Relaxed point defects in Hf7SiO16 (P1)

Each is one defect in a periodic cell, named by the atoms that it adds and removes. Nearby atoms may have rearranged, and its site needn't be the most stable one. Unless it was free, the lattice is the bulk crystal's, which may come from another functional.

Pb in place of one Hf atom (Hf27O64PbSi4), loosely relaxed in r2SCAN:
96
Lattice="-6.8453 7.3323 0.0054 -0.9916 -0.922 -10.0242 -7.7716 -7.3639 0.0145" pbc="T T T"
Hf -8.319 -0.953 -9.993
O -4.992 -2.036 -9.151
O -10.234 -0.615 -9.164
O -2.925 -0.625 -9.208
O -8.863 -6.057 -9.122
O -6.75 -4.326 -9.129
O -12.304 -2.021 -9.142
O -8.403 1.285 -9.074
O -6.194 3.003 -9.105
O -12.253 0.737 -8.79
O -4.921 0.724 -8.809
O -8.829 -2.759 -8.727
O -8.342 4.594 -8.698
O -10.932 -4.46 -8.643
O -10.565 2.887 -8.57
O -14.505 -0.843 -8.319
O -7.186 -0.826 -8.331
Hf -10.696 -2.359 -7.852
Hf -3.382 -2.378 -7.861
Hf -7.21 -6.171 -7.828
Hf -2.858 1.006 -7.79
Hf -6.71 1.166 -7.806
Hf -6.725 -2.72 -7.704
Hf -10.182 1.016 -7.728
Hf -6.265 4.633 -7.715
O -7.377 -4.463 -6.722
O -10.727 -0.708 -6.657
O -3.398 -0.71 -6.694
O -6.917 2.881 -6.729
O -9.002 -6.489 -6.584
O -12.345 -3.027 -6.637
O -5.054 -2.986 -6.593
O -8.531 0.85 -6.569
O -10.117 -3.454 -6.139
O -13.37 0.221 -6.119
O -6.061 0.209 -6.114
O -9.648 3.906 -6.114
O -7.748 -2.082 -6.043
O -11.129 1.816 -5.953
O -3.83 1.798 -6.026
O -7.247 5.263 -6.02
Si -11.612 -3.992 -5.319
Si -4.306 -3.927 -5.263
Hf -8.261 -7.662 -5.116
Hf -8.442 -3.884 -5.104
Hf -7.811 -0.335 -5.1
Hf -7.957 3.457 -5.098
Hf -11.734 -0.058 -4.996
Hf -4.408 -0.093 -5.033
O -5.283 3.402 -4.371
O -5.78 -3.986 -4.284
O -4.265 -1.956 -4.168
O -11.555 -1.908 -4.128
O -8.157 -5.627 -4.022
O -9.53 -0.262 -3.992
O -2.227 -0.282 -4.031
O -7.678 1.714 -4.011
O -10.402 -4.245 -3.93
O -9.928 3.128 -3.893
O -13.609 -0.484 -3.678
O -6.308 -0.505 -3.674
O -8.186 -2.548 -3.575
O -7.703 4.772 -3.551
O -4.262 1.073 -3.401
O -11.565 1.08 -3.342
Hf -5.572 4.918 -2.991
Hf -6.086 -2.444 -2.922
Hf -2.257 1.374 -2.792
Hf -10.05 -2.006 -2.711
Hf -2.752 -2.031 -2.738
Hf -9.56 1.387 -2.747
Hf -6.547 -5.872 -2.61
Hf -6.074 1.397 -2.603
O -6.036 3.201 -1.798
O -6.641 -4.111 -1.689
O -11.778 -2.586 -1.705
O -4.494 -2.6 -1.713
O -8.336 -6.305 -1.621
O -7.864 1.064 -1.586
O -10.199 -0.425 -1.457
O -2.909 -0.432 -1.493
O -9.445 -3.287 -1.196
O -7.111 -1.649 -1.169
O -9.054 4.024 -1.203
O -6.607 5.737 -1.22
O -10.523 1.865 -0.996
O -3.203 1.873 -1.034
O -12.672 0.54 -0.797
O -5.355 0.517 -0.805
Hf -3.488 3.624 -0.158
Pb -7.231 3.962 -0.206
Hf -3.992 -3.725 -0.107
Hf -7.757 -3.339 -0.14
Si -11.03 0.378 -0.12
Si -3.708 0.369 -0.134
Hf -0.003 0.003 -0.002

Pb in place of one Hf atom (Hf27O64PbSi4, charge +2), loosely relaxed in r2SCAN:
96
Lattice="-6.8453 7.3323 0.0054 -0.9916 -0.922 -10.0242 -7.7716 -7.3639 0.0145" pbc="T T T"
O -10.266 -0.634 -9.263
O -6.769 -4.404 -9.204
O -12.299 -2.091 -9.21
O -2.886 -0.589 -9.173
O -8.858 -6.057 -9.11
O -4.995 -1.991 -9.128
O -8.447 1.356 -9.091
O -6.271 3.022 -9.118
O -12.242 0.704 -8.852
O -8.868 -2.779 -8.776
O -4.955 0.746 -8.81
O -8.351 4.592 -8.774
O -10.952 -4.475 -8.632
O -10.626 2.925 -8.524
O -14.481 -0.86 -8.353
O -7.287 -0.75 -8.367
Hf -3.314 -2.302 -7.974
Hf -7.187 -6.217 -7.859
Hf -10.706 -2.415 -7.888
Pb -6.787 -2.704 -7.817
Hf -10.164 0.99 -7.786
Hf -6.756 1.211 -7.809
Hf -2.852 1.033 -7.746
Hf -6.271 4.631 -7.698
O -7.194 -4.497 -6.694
O -10.711 -0.762 -6.735
O -3.42 -0.711 -6.687
O -6.964 2.913 -6.722
O -8.967 -6.449 -6.566
O -12.356 -3.029 -6.618
O -8.55 0.856 -6.582
O -9.556 3.911 -6.32
O -13.363 0.147 -6.152
O -10.064 -3.439 -6.132
O -6.065 0.239 -6.121
O -4.15 -3.248 -6.012
O -11.13 1.637 -5.99
O -3.807 1.849 -5.967
O -7.271 5.279 -6.016
O -7.566 -2.109 -5.94
Si -11.604 -3.911 -5.258
Hf -8.256 -7.648 -5.093
Hf -8.385 -3.904 -5.103
Hf -7.807 -0.305 -5.113
Hf -11.735 -0.214 -5.076
Hf -7.937 3.473 -5.052
Hf -4.404 -0.047 -5.02
Si -11.318 2.783 -4.804
O -5.916 -3.949 -4.257
O -11.596 -2.107 -4.261
O -5.408 3.327 -4.302
O -9.611 -0.318 -4.057
O -8.142 -5.644 -4.023
O -2.212 -0.25 -3.998
O -7.727 1.709 -4.028
O -10.381 -4.219 -3.887
O -4.322 -1.76 -3.932
O -9.895 3.083 -3.922
O -13.534 -0.499 -3.678
O -8.202 -2.554 -3.587
O -6.391 -0.419 -3.632
O -11.598 1.328 -3.64
O -7.747 4.803 -3.536
O -4.252 1.114 -3.377
Hf -6.09 -2.344 -2.877
Hf -5.648 4.906 -2.944
Hf -10.075 -2.099 -2.778
Hf -9.518 1.282 -2.755
Hf -2.271 1.407 -2.776
Hf -6.065 1.501 -2.671
Hf -6.577 -5.873 -2.599
Hf -2.777 -1.949 -2.641
O -6.673 -4.106 -1.721
O -11.811 -2.598 -1.746
O -4.5 -2.637 -1.664
O -6.152 3.241 -1.703
O -8.338 -6.292 -1.621
O -10.249 -0.43 -1.575
O -7.87 1.092 -1.627
O -2.937 -0.373 -1.424
O -9.476 -3.263 -1.199
O -7.111 -1.65 -1.173
O -6.638 5.711 -1.207
O -10.534 1.852 -1.086
O -8.998 4.1 -1.103
O -3.233 1.937 -1.026
O -12.662 0.517 -0.852
O -5.393 0.569 -0.825
Hf -7.78 -3.383 -0.179
Si -11.016 0.344 -0.166
Hf -7.236 4.005 -0.196
Si -3.784 0.48 -0.149
Hf -10.812 3.557 -0.116
Hf -3.53 3.687 -0.137
Hf -7.353 -0.013 -0.049
Hf -6.843 7.326 -0.016

Pb in place of one Hf atom (Hf27O64PbSi4, charge -2), loosely relaxed in r2SCAN:
96
Lattice="-6.8453 7.3323 0.0054 -0.9916 -0.922 -10.0242 -7.7716 -7.3639 0.0145" pbc="T T T"
Hf -8.222 -0.988 -10.009
Hf -7.869 6.343 -10.016
O -4.954 -2.125 -9.251
O -10.172 -0.696 -9.161
O -2.942 -0.619 -9.214
O -6.267 2.997 -9.184
O -8.868 -6.047 -9.069
O -6.69 -4.417 -9.084
O -12.318 -2.115 -9.094
O -8.372 1.255 -9.144
O -4.897 0.75 -8.799
O -8.366 4.566 -8.784
O -8.784 -2.848 -8.691
O -10.431 2.85 -8.708
O -10.987 -4.47 -8.535
O -12.265 0.463 -8.529
O -14.546 -0.888 -8.317
O -7.125 -0.877 -8.308
Hf -3.372 -2.363 -7.913
Hf -6.728 1.154 -7.86
Hf -7.199 -6.243 -7.766
Hf -10.658 -2.398 -7.83
Hf -10.188 0.955 -7.813
Hf -2.834 1.015 -7.75
Hf -6.783 -2.765 -7.661
Hf -6.224 4.597 -7.743
O -6.875 2.872 -6.786
O -7.401 -4.497 -6.682
O -5.022 -3.005 -6.699
O -10.662 -0.748 -6.661
O -3.431 -0.71 -6.702
O -12.34 -2.995 -6.578
O -8.549 0.869 -6.628
O -8.993 -6.568 -6.547
O -9.604 3.763 -6.397
O -6.078 0.228 -6.158
O -10.085 -3.42 -6.079
O -13.377 0.15 -6.052
O -7.278 5.241 -6.098
O -7.703 -2.077 -5.973
O -11.16 1.783 -6.03
O -3.78 1.856 -5.976
Si -4.314 -3.971 -5.427
Si -11.588 -3.911 -5.231
Hf -7.991 3.48 -5.199
Hf -8.239 -7.754 -5.066
Hf -7.873 -0.249 -5.094
Hf -4.445 0.02 -5.072
Hf -8.412 -3.876 -5.036
Hf -11.688 -0.14 -4.991
O -5.755 -3.843 -4.429
O -5.269 3.351 -4.294
O -7.508 1.769 -4.207
O -9.961 3.514 -4.164
O -11.602 -2.016 -4.134
O -4.351 -1.708 -4.098
O -9.619 -0.433 -4.104
O -2.219 -0.261 -4.052
O -8.137 -5.649 -3.991
O -10.358 -4.233 -3.878
O -6.407 -0.453 -3.669
O -13.647 -0.566 -3.598
O -7.7 4.822 -3.649
O -8.178 -2.602 -3.472
O -11.748 1.125 -3.489
O -4.244 1.091 -3.372
Hf -6.08 -2.398 -3.005
Hf -2.765 -1.999 -2.853
Hf -5.622 4.863 -2.923
Hf -2.258 1.364 -2.792
Hf -10.069 -1.977 -2.661
Hf -6.092 1.46 -2.665
Pb -9.602 1.611 -2.652
Hf -6.584 -5.962 -2.549
O -4.477 -2.589 -1.812
O -6.601 -4.143 -1.742
O -11.791 -2.684 -1.704
O -6.233 3.225 -1.736
O -8.377 -6.323 -1.572
O -7.662 0.935 -1.578
O -2.875 -0.426 -1.524
O -10.33 -0.471 -1.363
O -8.992 4.1 -1.255
O -6.636 5.659 -1.179
O -9.423 -3.212 -1.082
O -6.986 -1.706 -1.122
O -3.153 1.895 -1.019
O -5.272 0.528 -0.781
O -12.726 0.474 -0.74
O -10.721 1.942 -0.674
Hf -3.975 -3.525 -0.152
Hf -7.667 -3.386 -0.178
Si -3.668 0.367 -0.177
Hf -7.324 3.967 -0.173
Hf -3.479 3.618 -0.098
Si -11.088 0.349 -0.024

Pb in place of one Hf atom (Hf27O64PbSi4, charge -1, atomic moments summing to 0.9 μB), loosely relaxed in r2SCAN:
96
Lattice="-6.8453 7.3323 0.0054 -0.9916 -0.922 -10.0242 -7.7716 -7.3639 0.0145" pbc="T T T"
Hf -7.861 6.361 -10.003
O -4.972 -2.098 -9.225
O -10.196 -0.675 -9.174
O -2.938 -0.618 -9.204
O -6.264 3.004 -9.164
O -8.868 -6.045 -9.088
O -6.705 -4.383 -9.112
O -12.316 -2.081 -9.095
O -8.387 1.275 -9.131
O -4.918 0.744 -8.814
O -8.366 4.566 -8.757
O -8.802 -2.823 -8.714
O -10.458 2.871 -8.654
O -10.987 -4.468 -8.56
O -12.253 0.575 -8.628
O -14.529 -0.873 -8.312
O -7.153 -0.86 -8.329
Hf -3.38 -2.358 -7.896
Hf -6.737 1.159 -7.85
Hf -7.204 -6.215 -7.796
Hf -10.668 -2.4 -7.835
Hf -10.182 0.965 -7.796
Hf -2.847 1.017 -7.753
Hf -6.767 -2.747 -7.688
Hf -6.235 4.607 -7.732
O -6.893 2.875 -6.765
O -7.394 -4.484 -6.705
O -5.043 -3.01 -6.679
O -10.69 -0.743 -6.67
O -3.426 -0.704 -6.699
O -8.995 -6.534 -6.558
O -12.347 -3.011 -6.579
O -8.546 0.861 -6.611
O -9.641 3.858 -6.258
O -6.071 0.221 -6.153
O -10.094 -3.434 -6.091
O -13.372 0.177 -6.082
O -7.263 5.248 -6.068
O -7.715 -2.079 -6.001
O -11.144 1.785 -6.014
O -3.794 1.84 -5.976
Si -4.322 -3.973 -5.387
Si -11.596 -3.934 -5.239
Hf -7.98 3.474 -5.163
Hf -8.246 -7.718 -5.087
Hf -8.412 -3.879 -5.06
Hf -7.842 -0.278 -5.104
Hf -4.438 -0.02 -5.055
Hf -11.706 -0.131 -5.001
O -5.759 -3.887 -4.395
O -5.282 3.339 -4.279
O -11.597 -2.005 -4.146
O -4.302 -1.791 -4.116
O -9.598 -0.39 -4.084
O -7.55 1.755 -4.149
O -8.138 -5.641 -3.998
O -2.209 -0.272 -4.033
O -9.952 3.346 -4.048
O -10.367 -4.229 -3.877
O -6.355 -0.462 -3.676
O -13.636 -0.543 -3.63
O -7.703 4.799 -3.611
O -8.174 -2.584 -3.507
O -11.691 1.093 -3.439
O -4.236 1.075 -3.375
Hf -6.073 -2.411 -2.983
Hf -5.62 4.887 -2.925
Hf -2.75 -2.01 -2.799
Hf -2.249 1.367 -2.789
Hf -10.07 -2.014 -2.689
Pb -9.595 1.512 -2.696
Hf -6.064 1.484 -2.662
Hf -6.574 -5.937 -2.562
O -4.479 -2.579 -1.766
O -6.605 -4.132 -1.732
O -11.792 -2.66 -1.701
O -6.192 3.234 -1.714
O -8.359 -6.323 -1.582
O -7.721 0.996 -1.594
O -2.881 -0.428 -1.508
O -10.289 -0.481 -1.389
O -7.032 -1.683 -1.151
O -8.986 4.082 -1.218
O -6.632 5.676 -1.174
O -9.435 -3.252 -1.122
O -3.178 1.886 -1.03
O -12.703 0.492 -0.754
O -5.308 0.53 -0.805
O -10.636 1.908 -0.796
Hf -7.691 -3.372 -0.177
Si -3.692 0.37 -0.17
Hf -7.299 3.98 -0.165
Hf -3.968 -3.587 -0.136
Hf -3.493 3.611 -0.109
Hf -7.265 -0.053 0.009
Si -11.064 0.344 -0.05

Pb in place of one Hf atom (Hf27O64PbSi4, charge +1, atomic moments summing to 0.9 μB), loosely relaxed in r2SCAN:
96
Lattice="-6.8453 7.3323 0.0054 -0.9916 -0.922 -10.0242 -7.7716 -7.3639 0.0145" pbc="T T T"
O -4.896 -1.949 -9.293
O -10.253 -0.626 -9.251
O -6.78 -4.465 -9.188
O -12.287 -2.079 -9.196
O -2.827 -0.577 -9.171
O -8.87 -6.05 -9.097
O -8.459 1.385 -9.105
O -6.268 3.024 -9.143
O -8.855 -2.762 -8.76
O -12.229 0.692 -8.822
O -4.937 0.759 -8.849
O -8.348 4.588 -8.79
O -10.967 -4.475 -8.585
O -10.645 2.941 -8.533
O -14.466 -0.86 -8.365
O -7.275 -0.711 -8.355
Hf -3.323 -2.291 -8.019
Hf -10.684 -2.413 -7.881
Hf -7.2 -6.205 -7.844
Hf -10.177 1.005 -7.803
Hf -2.852 1.018 -7.753
Hf -6.75 1.218 -7.848
Hf -6.254 4.633 -7.721
Pb -6.633 -2.684 -7.647
O -10.678 -0.755 -6.719
O -3.487 -0.723 -6.722
O -6.927 2.913 -6.732
O -8.989 -6.546 -6.576
O -7.31 -4.567 -6.623
O -12.362 -3.006 -6.613
O -8.566 0.941 -6.587
O -9.545 3.926 -6.334
O -10.11 -3.463 -6.127
O -13.354 0.115 -6.148
O -6.083 0.24 -6.141
O -4.133 -3.252 -6.004
O -11.141 1.638 -5.99
O -3.827 1.834 -5.971
O -7.27 5.267 -6.048
O -7.774 -2.069 -5.871
Si -11.626 -3.925 -5.265
Hf -8.245 -7.685 -5.086
Hf -8.447 -3.897 -5.073
Hf -11.726 -0.218 -5.071
Hf -7.838 -0.245 -5.145
Hf -7.926 3.473 -5.083
Hf -4.427 -0.049 -5.035
Si -11.311 2.783 -4.8
O -5.915 -3.953 -4.262
O -5.395 3.345 -4.327
O -11.577 -2.09 -4.229
O -2.238 -0.268 -4.053
O -8.16 -5.672 -4.023
O -9.592 -0.318 -4.02
O -7.73 1.734 -4.009
O -10.396 -4.235 -3.884
O -4.35 -1.759 -3.948
O -9.89 3.095 -3.918
O -13.519 -0.5 -3.669
O -6.424 -0.426 -3.652
O -11.586 1.332 -3.636
O -7.735 4.827 -3.576
O -8.215 -2.641 -3.475
O -4.271 1.109 -3.391
Hf -6.115 -2.347 -2.883
Hf -5.625 4.903 -2.946
Hf -2.266 1.374 -2.806
Hf -10.065 -2.099 -2.73
Hf -2.784 -1.967 -2.685
Hf -9.511 1.289 -2.726
Hf -6.078 1.471 -2.657
Hf -6.582 -5.861 -2.607
O -6.655 -4.112 -1.709
O -11.807 -2.631 -1.731
O -4.501 -2.635 -1.69
O -6.181 3.238 -1.74
O -8.331 -6.29 -1.628
O -10.258 -0.417 -1.555
O -7.87 1.054 -1.609
O -2.908 -0.355 -1.508
O -7.07 -1.65 -1.157
O -6.617 5.715 -1.22
O -9.467 -3.221 -1.119
O -10.524 1.87 -1.06
O -3.21 1.928 -1.054
O -9 4.114 -1.125
O -12.652 0.533 -0.85
O -5.387 0.575 -0.848
Si -3.773 0.46 -0.205
Hf -7.242 4.015 -0.222
Hf -4.004 -3.747 -0.118
Hf -7.727 -3.363 -0.132
Si -11.013 0.357 -0.144
Hf -3.501 3.658 -0.119
Hf -14.594 -0.032 -0.008
Hf -7.333 -0.039 0.001

Pb in place of one Hf atom (Hf27O64PbSi4, charge +4), relaxed in r2SCAN:
96
Lattice="-6.8453 7.3323 0.0054 -0.9916 -0.922 -10.0242 -7.7716 -7.3639 0.0145" pbc="T T T"
Hf -4.978 -4.4 -10.006
Si -12.857 -0.655 -9.521
O -10.168 -0.66 -9.37
O -3.122 -0.636 -9.318
O -6.291 3.042 -9.188
O -8.952 -6.117 -9.12
O -6.826 -4.462 -9.102
O -5.047 -2.548 -9.1
O -12.318 -2.192 -9.103
O -8.332 1.211 -9.143
O -4.901 0.866 -8.903
O -8.792 -2.714 -8.697
O -12.32 0.684 -8.659
O -8.397 4.663 -8.729
O -10.921 -4.442 -8.636
O -14.285 -0.888 -8.564
O -10.324 2.803 -8.612
O -7.001 -0.877 -8.364
Hf -6.7 1.121 -7.856
Hf -10.646 -2.507 -7.781
Hf -3.434 -2.429 -7.83
Hf -7.334 -6.138 -7.744
Hf -6.727 -2.782 -7.71
Hf -10.129 1.013 -7.659
Hf -2.934 1.029 -7.742
Hf -6.303 4.517 -7.72
O -10.753 -0.755 -6.761
O -3.499 -0.711 -6.761
O -6.951 2.838 -6.764
O -7.371 -4.493 -6.683
O -9.022 -6.628 -6.621
O -12.392 -3.103 -6.634
O -5.077 -3.087 -6.552
O -8.511 0.766 -6.596
O -10.109 -3.471 -6.08
O -13.387 0.163 -6.126
O -6.052 0.217 -6.128
O -9.662 3.865 -6.133
O -7.303 5.264 -6.143
O -7.708 -2.11 -6.025
O -3.804 1.843 -5.957
O -11.071 1.746 -5.895
Si -4.331 -3.966 -5.261
Si -11.696 -3.895 -5.248
Hf -7.954 3.517 -5.156
Hf -8.257 -7.755 -5.077
Hf -8.394 -3.903 -5.108
Hf -7.748 -0.367 -5.106
Hf -11.747 -0.154 -5.027
Hf -4.414 -0.105 -5.025
O -11.651 -2.14 -4.362
O -5.755 -4.118 -4.214
O -4.301 -1.983 -4.166
O -5.376 3.295 -4.234
O -8.182 -5.684 -4.096
O -2.281 -0.303 -4.112
O -7.639 1.737 -4.142
O -9.552 -0.478 -3.969
O -9.889 3.255 -3.91
O -10.347 -4.157 -3.816
O -13.554 -0.497 -3.679
O -6.278 -0.481 -3.671
O -7.703 4.902 -3.645
O -8.112 -2.642 -3.549
O -4.227 1.099 -3.417
O -11.52 0.915 -3.266
Hf -10.058 -2.284 -2.955
Hf -6.061 -2.442 -2.916
Hf -2.231 1.346 -2.889
Pb -9.471 1.458 -2.886
Hf -5.675 4.936 -2.89
Hf -6.546 -5.826 -2.697
Hf -2.761 -2.008 -2.741
Hf -6.024 1.578 -2.748
O -11.76 -2.369 -1.752
O -8.341 -6.325 -1.71
O -6.707 -4.129 -1.698
O -4.458 -2.674 -1.731
O -7.764 0.939 -1.708
O -6.186 3.27 -1.689
O -2.918 -0.324 -1.556
O -8.999 4.111 -1.169
O -6.681 5.708 -1.172
O -9.453 -2.909 -1.114
O -6.916 -1.69 -1.113
O -3.09 2.116 -1.141
O -12.753 0.582 -0.832
O -5.228 0.646 -0.842
O -10.129 1.856 -0.83
O -10.167 0.48 -0.402
Si -3.578 0.702 -0.304
Hf -11.273 -3.536 -0.139
Hf -7.748 -3.337 -0.138
Hf -7.056 -0.014 -0.064
Hf -0.189 0.001 -0.073
Hf -7.325 3.984 -0.098

Pb in place of one Hf atom (Hf27O64PbSi4, charge +3, atomic moments summing to 0.9 μB), loosely relaxed in r2SCAN:
96
Lattice="-6.8453 7.3323 0.0054 -0.9916 -0.922 -10.0242 -7.7716 -7.3639 0.0145" pbc="T T T"
O -10.269 -0.625 -9.251
O -6.77 -4.381 -9.206
O -12.311 -2.07 -9.203
O -4.996 -1.98 -9.162
O -2.876 -0.579 -9.206
O -8.858 -6.052 -9.106
O -8.465 1.377 -9.085
O -6.27 3.024 -9.125
O -8.875 -2.771 -8.775
O -12.235 0.728 -8.844
O -4.955 0.748 -8.83
O -8.341 4.599 -8.787
O -10.95 -4.468 -8.643
O -10.654 2.969 -8.469
O -7.293 -0.745 -8.36
O -14.486 -0.847 -8.35
Hf -3.304 -2.26 -8.048
Hf -7.185 -6.208 -7.859
Hf -10.718 -2.403 -7.893
Pb -6.804 -2.7 -7.812
Hf -10.17 1.004 -7.788
Hf -2.853 1.043 -7.76
Hf -6.759 1.218 -7.825
Hf -6.279 4.642 -7.71
O -7.191 -4.495 -6.688
O -10.708 -0.744 -6.731
O -3.443 -0.72 -6.72
O -6.971 2.92 -6.739
O -8.978 -6.439 -6.564
O -12.367 -3.014 -6.623
O -8.562 0.883 -6.571
O -9.577 4.023 -6.25
O -13.362 0.145 -6.156
O -10.083 -3.434 -6.144
O -6.075 0.25 -6.136
O -11.135 1.681 -5.963
O -3.826 1.85 -5.987
O -7.294 5.269 -6.018
O -4.076 -3.248 -5.906
O -7.559 -2.117 -5.924
Si -11.622 -3.908 -5.272
Hf -8.262 -7.649 -5.101
Hf -8.414 -3.918 -5.121
Hf -7.806 -0.298 -5.123
Hf -11.739 -0.231 -5.078
Hf -4.417 -0.035 -5.051
Hf -7.828 3.435 -5.009
Si -11.299 2.692 -4.669
O -11.605 -2.11 -4.26
O -5.458 3.344 -4.342
O -5.901 -4.012 -4.203
O -8.164 -5.649 -4.028
O -4.317 -1.84 -4.046
O -9.596 -0.342 -4.048
O -2.223 -0.269 -4.011
O -7.698 1.665 -4.008
O -10.413 -4.229 -3.904
O -9.853 3.048 -3.876
O -13.539 -0.492 -3.686
O -8.208 -2.599 -3.582
O -6.362 -0.45 -3.646
O -11.573 1.282 -3.602
O -7.735 4.796 -3.52
O -4.258 1.1 -3.401
Hf -6.123 -2.37 -2.881
Hf -5.638 4.92 -2.942
Hf -10.073 -2.109 -2.775
Hf -2.275 1.398 -2.791
Hf -2.765 -1.958 -2.659
Hf -9.492 1.244 -2.718
Hf -6.594 -5.861 -2.607
Hf -6.051 1.468 -2.64
O -6.677 -4.109 -1.701
O -11.807 -2.591 -1.745
O -4.498 -2.633 -1.706
O -6.137 3.235 -1.72
O -8.34 -6.289 -1.63
O -10.237 -0.431 -1.559
O -7.855 1.094 -1.6
O -2.949 -0.374 -1.454
O -9.482 -3.28 -1.206
O -7.128 -1.653 -1.182
O -6.613 5.716 -1.212
O -10.515 1.872 -1.072
O -3.252 1.932 -1.053
O -8.998 4.156 -1.066
O -12.654 0.536 -0.854
O -5.401 0.554 -0.826
Hf -7.795 -3.383 -0.172
Si -11.015 0.358 -0.16
Si -3.791 0.48 -0.173
Hf -7.207 4.009 -0.213
Hf -3.963 -3.744 -0.12
Hf -3.531 3.677 -0.148
Hf -14.589 -0.027 -0.019
Hf -7.365 -0.029 -0.034
